Relaxed structures from a DFT study of Ti(CH3CH(CH3)O)2(NH3) adsorbed on N/Ti-terminated TiN(100)

They can include metastable forms and reference structures, such as a clean host or a free molecule. Learned potentials proposed many of the starting structures, and made any amorphous part.

A slab (C6H17N61O2Ti61), relaxed in rev-vdW-DF2 with the first 60 atoms held:
147
Lattice="12.3329 0 0 -5.8037 10.882 0 0 0 25" pbc="T T F"
N 0.01 0 6
Ti 7.627 0.363 6
N 2.912 0.726 6
Ti 10.529 1.088 6
N 5.814 1.451 6
Ti 1.098 1.814 6
N 8.716 2.176 6
Ti 4 2.539 6
N -0.715 2.902 6
Ti 6.902 3.265 6
N 2.186 3.627 6
Ti 9.804 3.99 6
N 5.088 4.353 6
Ti 0.373 4.715 6
N 7.99 5.078 6
Ti 3.275 5.441 6
N -1.441 5.804 6
Ti 6.177 6.167 6
N 1.461 6.529 6
Ti -3.255 6.892 6
N 4.363 7.255 6
Ti -0.353 7.617 6
N 7.265 7.98 6
Ti 2.549 8.343 6
N -2.166 8.706 6
Ti 5.451 9.068 6
N 0.736 9.431 6
Ti -3.98 9.794 6
N 3.637 10.156 6
Ti -1.078 10.519 6
Ti 0.01 0 8.115
N 7.627 0.363 8.115
Ti 2.912 0.726 8.115
N 10.529 1.088 8.115
Ti 5.814 1.451 8.115
N 1.098 1.814 8.115
Ti 8.716 2.176 8.115
N 4 2.539 8.115
Ti -0.715 2.902 8.115
N 6.902 3.265 8.115
Ti 2.186 3.627 8.115
N 9.804 3.99 8.115
Ti 5.088 4.353 8.115
N 0.373 4.715 8.115
Ti 7.99 5.078 8.115
N 3.275 5.441 8.115
Ti -1.441 5.804 8.115
N 6.177 6.167 8.115
Ti 1.461 6.529 8.115
N -3.255 6.892 8.115
Ti 4.363 7.255 8.115
N -0.353 7.617 8.115
Ti 7.265 7.98 8.115
N 2.549 8.343 8.115
Ti -2.166 8.706 8.115
N 5.451 9.068 8.115
Ti 0.736 9.431 8.115
N -3.98 9.794 8.115
Ti 3.637 10.156 8.115
N -1.078 10.519 8.115
Ti 7.608 0.367 10.224
Ti 10.528 1.093 10.216
Ti 1.099 1.813 10.215
N 8.713 2.176 10.243
Ti 4.005 2.516 10.228
N -0.717 2.903 10.242
Ti 6.889 3.243 10.236
N 2.188 3.628 10.246
Ti 9.803 3.991 10.219
N 5.088 4.349 10.245
Ti 0.368 4.714 10.216
N 7.991 5.078 10.247
Ti 3.279 5.444 10.217
N -1.442 5.806 10.243
Ti 6.178 6.166 10.214
N 1.458 6.529 10.244
Ti -3.241 6.914 10.236
N 4.365 7.253 10.242
Ti -0.365 7.632 10.224
N 7.268 7.983 10.245
Ti 2.548 8.343 10.22
Ti 5.45 9.062 10.217
Ti -3.957 9.8 10.228
N 3.636 10.159 10.244
N -5.794 10.88 10.246
N 2.911 0.726 10.251
N 5.812 1.447 10.253
N -2.164 8.71 10.253
N 0.735 9.431 10.255
Ti -1.082 10.522 10.338
Ti 8.73 2.174 12.234
Ti -0.717 2.903 12.237
Ti 2.183 3.647 12.236
Ti 5.077 4.362 12.233
Ti 7.991 5.078 12.234
Ti -1.432 5.792 12.234
Ti 1.463 6.511 12.235
Ti 4.364 7.254 12.238
Ti 7.251 7.986 12.233
Ti 3.655 10.163 12.235
Ti 6.52 10.876 12.236
Ti 2.829 0.775 12.305
Ti 0.819 9.381 12.274
N 7.652 0.358 12.367
N 10.527 1.09 12.395
Ti 5.838 1.503 12.359
N 1.081 1.824 12.41
N 3.987 2.567 12.366
N 6.913 3.282 12.392
N 9.804 3.99 12.39
N 0.37 4.716 12.395
N 3.276 5.442 12.393
N 6.175 6.167 12.39
N -3.264 6.874 12.392
N -0.337 7.597 12.367
N 2.561 8.335 12.405
Ti -2.201 8.66 12.358
N 5.451 9.067 12.393
N -4.011 9.792 12.365
N -1.077 10.519 12.402
Ti -1.251 10.622 14.309
O 5.758 1.259 14.511
O -2.024 8.845 14.51
H 7.719 1.788 14.797
H -1.591 6.859 14.789
H 6.279 3.802 15.038
H 8.295 7.212 15.055
C 6.777 1.724 15.386
C -1.96 7.724 15.383
C 6.428 3.12 15.888
C -3.355 7.392 15.898
H 2.383 0.086 15.956
H 3.242 1.492 15.975
N 3.322 0.476 16.081
H 0.024 8.235 16.088
H 1.425 10.615 16.112
C 7.011 0.732 16.52
H 5.503 3.095 16.487
H 7.238 3.523 16.516
H -3.335 6.486 16.524
C -0.96 7.971 16.507
H -3.753 8.224 16.502
H 3.623 0.279 17.047
H 7.861 1.048 17.143
H -0.844 7.07 17.129
H 6.122 0.663 17.17
H -1.298 8.793 17.161

A slab (C6H17N61O2Ti61), relaxed in rev-vdW-DF2 with the first 60 atoms held:
147
Lattice="12.3329 0 0 -5.8037 10.882 0 0 0 25" pbc="T T F"
N 0.01 0 6
Ti 7.627 0.363 6
N 2.912 0.726 6
Ti 10.529 1.088 6
N 5.814 1.451 6
Ti 1.098 1.814 6
N 8.716 2.176 6
Ti 4 2.539 6
N -0.715 2.902 6
Ti 6.902 3.265 6
N 2.186 3.627 6
Ti 9.804 3.99 6
N 5.088 4.353 6
Ti 0.373 4.715 6
N 7.99 5.078 6
Ti 3.275 5.441 6
N -1.441 5.804 6
Ti 6.177 6.167 6
N 1.461 6.529 6
Ti -3.255 6.892 6
N 4.363 7.255 6
Ti -0.353 7.617 6
N 7.265 7.98 6
Ti 2.549 8.343 6
N -2.166 8.706 6
Ti 5.451 9.068 6
N 0.736 9.431 6
Ti -3.98 9.794 6
N 3.637 10.156 6
Ti -1.078 10.519 6
Ti 0.01 0 8.115
N 7.627 0.363 8.115
Ti 2.912 0.726 8.115
N 10.529 1.088 8.115
Ti 5.814 1.451 8.115
N 1.098 1.814 8.115
Ti 8.716 2.176 8.115
N 4 2.539 8.115
Ti -0.715 2.902 8.115
N 6.902 3.265 8.115
Ti 2.186 3.627 8.115
N 9.804 3.99 8.115
Ti 5.088 4.353 8.115
N 0.373 4.715 8.115
Ti 7.99 5.078 8.115
N 3.275 5.441 8.115
Ti -1.441 5.804 8.115
N 6.177 6.167 8.115
Ti 1.461 6.529 8.115
N -3.255 6.892 8.115
Ti 4.363 7.255 8.115
N -0.353 7.617 8.115
Ti 7.265 7.98 8.115
N 2.549 8.343 8.115
Ti -2.166 8.706 8.115
N 5.451 9.068 8.115
Ti 0.736 9.431 8.115
N -3.98 9.794 8.115
Ti 3.637 10.156 8.115
N -1.078 10.519 8.115
N 0.009 0.003 10.243
N 2.913 0.725 10.242
Ti 10.506 1.082 10.229
Ti 1.1 1.817 10.214
N 8.715 2.176 10.25
Ti 4.018 2.529 10.234
N -0.716 2.9 10.246
Ti 6.907 3.241 10.229
N 2.189 3.626 10.245
Ti 9.805 3.993 10.22
N 5.091 4.353 10.243
Ti 0.368 4.718 10.215
N 7.988 5.077 10.246
Ti 3.271 5.439 10.214
N -1.44 5.804 10.245
Ti 6.178 6.17 10.214
N 1.463 6.532 10.245
Ti -3.25 6.889 10.215
N 4.362 7.255 10.242
Ti -0.352 7.618 10.227
N 7.263 7.981 10.245
Ti 2.553 8.363 10.225
N -2.165 8.708 10.245
Ti 5.434 9.079 10.234
Ti -3.98 9.79 10.214
Ti -1.062 10.532 10.225
Ti 7.629 0.365 10.333
N 5.816 1.45 10.254
N 0.736 9.433 10.254
N 3.635 10.158 10.254
Ti 0.019 0.011 12.232
Ti 2.899 0.716 12.232
Ti -0.692 2.907 12.238
Ti 2.193 3.624 12.235
Ti 5.094 4.366 12.232
Ti 7.983 5.101 12.238
Ti -1.439 5.806 12.239
Ti 1.468 6.509 12.237
Ti 4.36 7.239 12.232
Ti 7.259 7.984 12.235
Ti -2.188 8.702 12.237
Ti 8.765 2.258 12.303
Ti 0.687 9.35 12.275
N 7.627 0.362 12.4
N 10.558 1.103 12.365
Ti 5.761 1.489 12.355
N 1.1 1.816 12.391
N 3.985 2.547 12.396
N 6.901 3.297 12.365
N 9.814 4.007 12.411
N 0.377 4.714 12.39
N 3.274 5.44 12.394
N 6.178 6.169 12.392
N -3.258 6.895 12.39
N -0.36 7.606 12.409
N 2.545 8.316 12.365
N 5.465 9.059 12.396
N -3.981 9.793 12.394
Ti 3.696 10.128 12.355
N -1.1 10.503 12.365
Ti 7.73 0.534 14.307
O 5.955 1.307 14.509
O 3.444 10.214 14.508
H 3.966 0.892 14.791
H 4.017 8.265 14.792
H 4.346 3.334 15.065
H 5.991 9.753 15.065
C 4.837 1.25 15.384
C 3.922 9.201 15.384
C 4.521 2.646 15.905
C 5.302 9.582 15.905
H 9.479 1.845 15.975
H 8.067 2.694 15.974
N 8.464 1.756 16.088
H 1.933 8.699 16.081
H -0.472 10.141 16.08
C 5.077 0.243 16.504
H 3.617 2.634 16.535
H 5.359 3.033 16.508
H 5.718 8.78 16.534
C 2.921 8.938 16.504
H 5.247 10.504 16.508
H 4.176 0.133 17.127
H 8.277 1.447 17.052
H 3.249 8.092 17.127
H 5.903 0.571 17.157
H 2.82 9.821 17.157

A slab (C6H17N61O2Ti61), relaxed in rev-vdW-DF2 with the first 60 atoms held:
147
Lattice="12.3329 0 0 -5.8037 10.882 0 0 0 25" pbc="T T F"
N 0.01 0 6
Ti 7.627 0.363 6
N 2.912 0.726 6
Ti 10.529 1.088 6
N 5.814 1.451 6
Ti 1.098 1.814 6
N 8.716 2.176 6
Ti 4 2.539 6
N -0.715 2.902 6
Ti 6.902 3.265 6
N 2.186 3.627 6
Ti 9.804 3.99 6
N 5.088 4.353 6
Ti 0.373 4.715 6
N 7.99 5.078 6
Ti 3.275 5.441 6
N -1.441 5.804 6
Ti 6.177 6.167 6
N 1.461 6.529 6
Ti -3.255 6.892 6
N 4.363 7.255 6
Ti -0.353 7.617 6
N 7.265 7.98 6
Ti 2.549 8.343 6
N -2.166 8.706 6
Ti 5.451 9.068 6
N 0.736 9.431 6
Ti -3.98 9.794 6
N 3.637 10.156 6
Ti -1.078 10.519 6
Ti 0.01 0 8.115
N 7.627 0.363 8.115
Ti 2.912 0.726 8.115
N 10.529 1.088 8.115
Ti 5.814 1.451 8.115
N 1.098 1.814 8.115
Ti 8.716 2.176 8.115
N 4 2.539 8.115
Ti -0.715 2.902 8.115
N 6.902 3.265 8.115
Ti 2.186 3.627 8.115
N 9.804 3.99 8.115
Ti 5.088 4.353 8.115
N 0.373 4.715 8.115
Ti 7.99 5.078 8.115
N 3.275 5.441 8.115
Ti -1.441 5.804 8.115
N 6.177 6.167 8.115
Ti 1.461 6.529 8.115
N -3.255 6.892 8.115
Ti 4.363 7.255 8.115
N -0.353 7.617 8.115
Ti 7.265 7.98 8.115
N 2.549 8.343 8.115
Ti -2.166 8.706 8.115
N 5.451 9.068 8.115
Ti 0.736 9.431 8.115
N -3.98 9.794 8.115
Ti 3.637 10.156 8.115
N -1.078 10.519 8.115
N 0.01 0 10.243
Ti 7.633 0.363 10.218
N 2.913 0.73 10.242
Ti 10.53 1.088 10.223
N 5.812 1.45 10.246
Ti 1.111 1.838 10.237
N 8.717 2.175 10.242
Ti 3.993 2.564 10.228
N -0.712 2.903 10.24
Ti 6.901 3.265 10.216
Ti 9.806 3.985 10.218
Ti 0.394 4.712 10.225
N 7.99 5.08 10.246
N -1.44 5.801 10.244
Ti 6.151 6.161 10.228
Ti -3.255 6.897 10.217
Ti -0.351 7.617 10.22
N 7.261 7.977 10.242
Ti 2.562 8.325 10.225
N -2.168 8.707 10.241
Ti 5.436 9.045 10.237
N 0.738 9.431 10.244
Ti -3.98 9.794 10.216
N 3.638 10.153 10.24
Ti -1.083 10.517 10.217
N 2.189 3.633 10.258
N 5.088 4.353 10.255
N 1.461 6.529 10.259
N 4.359 7.249 10.258
Ti 3.276 5.44 10.357
Ti 0.011 -0.001 12.224
Ti 2.925 0.717 12.232
Ti 5.819 1.431 12.236
Ti 8.717 2.175 12.237
Ti -0.729 2.907 12.235
Ti 8.01 5.084 12.236
Ti -1.458 5.798 12.233
Ti 7.278 7.973 12.232
Ti -2.167 8.706 12.237
Ti 0.732 9.448 12.233
Ti 3.626 10.166 12.235
Ti 5.17 4.304 12.311
Ti 1.38 6.578 12.285
N 7.629 0.362 12.395
N 10.53 1.088 12.393
N 1.086 1.793 12.38
N 4.014 2.51 12.359
N 6.918 3.255 12.409
Ti 2.15 3.578 12.378
N 9.805 3.989 12.395
N 0.347 4.721 12.364
N 3.273 5.442 12.409
N 6.209 6.168 12.359
N -3.255 6.893 12.394
Ti 4.389 7.31 12.378
N -0.366 7.625 12.403
N 2.532 8.364 12.364
N 5.464 9.089 12.38
N -3.979 9.793 12.391
N -1.079 10.519 12.394
Ti 3.426 5.35 14.32
O 2.288 3.776 14.519
O 4.279 7.096 14.519
H -0.161 2.418 14.708
H 4.323 9.896 14.707
H 1.912 1.065 14.819
H 6.493 8.704 14.822
H -0.19 4.103 15.336
H 2.822 9.128 15.333
C 0.178 3.084 15.521
C 3.894 9.283 15.52
C 1.703 3.072 15.609
C 4.623 7.943 15.609
C 2.258 1.651 15.687
H 3.359 1.652 15.684
H 6.655 7.151 15.688
C 6.138 8.123 15.689
H 4.592 3.692 16.193
N 4.492 4.71 16.237
H 5.438 5.102 16.193
H -0.266 2.708 16.456
H 1.983 3.609 16.541
H 4.279 7.444 16.541
H 4.015 9.852 16.455
H 1.908 1.143 16.599
H 6.419 8.671 16.602
H 4.091 4.952 17.154

A slab (C6H17N61O2Ti61), relaxed in rev-vdW-DF2 with the first 60 atoms held:
147
Lattice="12.3329 0 0 -5.8037 10.882 0 0 0 25" pbc="T T F"
N 0.01 0 6
Ti 7.627 0.363 6
N 2.912 0.726 6
Ti 10.529 1.088 6
N 5.814 1.451 6
Ti 1.098 1.814 6
N 8.716 2.176 6
Ti 4 2.539 6
N -0.715 2.902 6
Ti 6.902 3.265 6
N 2.186 3.627 6
Ti 9.804 3.99 6
N 5.088 4.353 6
Ti 0.373 4.715 6
N 7.99 5.078 6
Ti 3.275 5.441 6
N -1.441 5.804 6
Ti 6.177 6.167 6
N 1.461 6.529 6
Ti -3.255 6.892 6
N 4.363 7.255 6
Ti -0.353 7.617 6
N 7.265 7.98 6
Ti 2.549 8.343 6
N -2.166 8.706 6
Ti 5.451 9.068 6
N 0.736 9.431 6
Ti -3.98 9.794 6
N 3.637 10.156 6
Ti -1.078 10.519 6
Ti 0.01 0 8.115
N 7.627 0.363 8.115
Ti 2.912 0.726 8.115
N 10.529 1.088 8.115
Ti 5.814 1.451 8.115
N 1.098 1.814 8.115
Ti 8.716 2.176 8.115
N 4 2.539 8.115
Ti -0.715 2.902 8.115
N 6.902 3.265 8.115
Ti 2.186 3.627 8.115
N 9.804 3.99 8.115
Ti 5.088 4.353 8.115
N 0.373 4.715 8.115
Ti 7.99 5.078 8.115
N 3.275 5.441 8.115
Ti -1.441 5.804 8.115
N 6.177 6.167 8.115
Ti 1.461 6.529 8.115
N -3.255 6.892 8.115
Ti 4.363 7.255 8.115
N -0.353 7.617 8.115
Ti 7.265 7.98 8.115
N 2.549 8.343 8.115
Ti -2.166 8.706 8.115
N 5.451 9.068 8.115
Ti 0.736 9.431 8.115
N -3.98 9.794 8.115
Ti 3.637 10.156 8.115
N -1.078 10.519 8.115
N 0.007 -0.001 10.241
Ti 7.633 0.339 10.228
N 2.91 0.726 10.242
Ti 10.516 1.064 10.239
N 5.816 1.452 10.246
Ti 1.096 1.813 10.221
N 8.715 2.172 10.243
Ti 3.995 2.538 10.216
N -0.715 2.901 10.245
Ti 6.907 3.268 10.217
N 2.185 3.629 10.242
Ti 9.805 3.989 10.214
N 5.085 4.353 10.245
Ti 0.386 4.737 10.234
N 7.992 5.077 10.242
Ti 3.262 5.457 10.223
N -1.438 5.806 10.244
Ti 6.175 6.167 10.22
Ti -3.255 6.886 10.217
Ti -0.328 7.624 10.228
N 7.263 7.983 10.243
N -2.167 8.704 10.246
Ti 5.43 9.072 10.226
Ti -3.982 9.799 10.217
Ti -1.078 10.519 10.215
N 1.465 6.534 10.253
N 4.363 7.255 10.257
Ti 2.548 8.348 10.347
N 0.735 9.432 10.252
N 3.635 10.152 10.258
Ti 2.909 0.726 12.237
Ti 5.809 1.472 12.235
Ti 8.703 2.186 12.233
Ti -0.715 2.903 12.229
Ti 2.196 3.615 12.233
Ti 5.09 4.335 12.235
Ti 7.991 5.078 12.237
Ti -1.454 5.81 12.233
Ti 7.282 7.986 12.233
Ti -2.186 8.699 12.237
Ti -5.781 10.876 12.236
Ti 4.445 7.205 12.279
Ti 0.653 9.481 12.308
N 7.613 0.392 12.36
N 10.541 1.109 12.385
N 1.098 1.814 12.392
N 3.997 2.539 12.395
N 6.903 3.265 12.394
N 9.803 3.991 12.391
N 0.363 4.698 12.39
N 3.29 5.42 12.366
N 6.189 6.158 12.404
Ti 1.428 6.482 12.36
N -3.255 6.89 12.393
N -0.384 7.616 12.365
N 2.55 8.342 12.405
N 5.476 9.063 12.364
N -3.982 9.794 12.395
Ti 3.672 10.207 12.375
N -1.095 10.529 12.41
Ti 2.374 8.428 14.313
O 1.596 6.646 14.514
O 3.518 9.99 14.516
H 11.783 0.432 14.734
H 9.717 1.801 14.848
H 2.024 4.656 14.769
H -0.421 5.012 15.041
H 5.989 9.622 15.341
C 1.658 5.516 15.373
C 5.63 10.642 15.538
C 4.105 10.669 15.621
H 8.268 1.221 15.717
C 9.369 1.212 15.713
C 0.263 5.176 15.886
H 3.64 6.027 16.081
H 0.285 8.618 16.055
N 1.189 9.092 16.148
H 1.009 10.096 16.062
H 11.878 0.121 16.479
H 0.284 4.26 16.497
C 2.661 5.743 16.498
H -0.133 5.997 16.506
H 3.811 10.121 16.542
H 9.729 1.709 16.628
H 2.788 4.827 17.096
H 1.547 8.91 17.096
H 2.32 6.544 17.176
